Relaxed surfaces of ThNiRhGa2 (P4/nmm)

Miller indices refer to the conventional cell with roughly a = 4.2 Å, c = 9.7 Å. A slab's termination, or an adsorbate's site, needn't be the most stable one. Unless it was free, the lattice is the bulk crystal's, which may come from another functional.

A (001) slab (4 Ga, 2 Ni, 2 Rh and 2 Th atoms), relaxed in RPBE with the first 6 atoms held:
10
Lattice="4.2899 0 0 0 4.2899 0 0 0 24.2456" pbc="T T F"
Ni 1.072 1.072 6.794
Ga 3.217 1.072 7.824
Ga 1.072 3.217 7.824
Ni 3.217 3.217 9.033
Th 1.072 1.072 10.297
Ga 3.217 3.217 11.405
Rh 3.217 1.072 12.859
Rh 1.072 3.217 12.859
Ga 1.072 1.072 14.336
Th 3.217 3.217 14.86

A (001) slab (4 Ga, 2 Ni, 2 Rh and 2 Th atoms), relaxed in RPBE with the first 6 atoms held:
10
Lattice="4.2899 0 0 0 4.2899 0 0 0 24.2456" pbc="T T F"
Th 3.217 3.217 6.953
Ga 1.072 1.072 7.503
Rh 3.217 1.072 9.004
Rh 1.072 3.217 9.004
Ga 3.217 3.217 10.341
Th 1.072 1.072 11.449
Ni 3.217 3.217 12.727
Ga 3.217 1.072 13.93
Ga 1.072 3.217 13.93
Ni 1.072 1.072 14.963

A (001) slab with C added as an adsorbate (1 C, 8 Ga, 4 Ni, 4 Rh and 4 Th atoms), relaxed in RPBE with the first 12 atoms held:
21
Lattice="4.2899 4.2899 0 -4.2899 4.2899 0 0 0 24.2456" pbc="T T F"
Ni 1.072 1.072 6.794
Ni 1.072 5.362 6.794
Ga -1.072 1.072 7.824
Ga -3.217 3.217 7.824
Ga 1.072 3.217 7.824
Ga -1.072 5.362 7.824
Ni -1.072 3.217 9.033
Ni 3.217 3.217 9.033
Th 1.072 1.072 10.297
Th 1.072 5.362 10.297
Ga -1.072 3.217 11.405
Ga 3.217 3.217 11.405
Rh -1.072 5.363 12.729
Rh -1.072 1.073 12.793
Rh -3.218 3.218 12.819
Rh 1.073 3.218 12.819
Ga -3.109 5.363 14.274
Ga 0.964 5.363 14.274
Th -1.072 3.076 14.955
Th 3.217 3.36 14.955
C -1.072 5.363 15.054
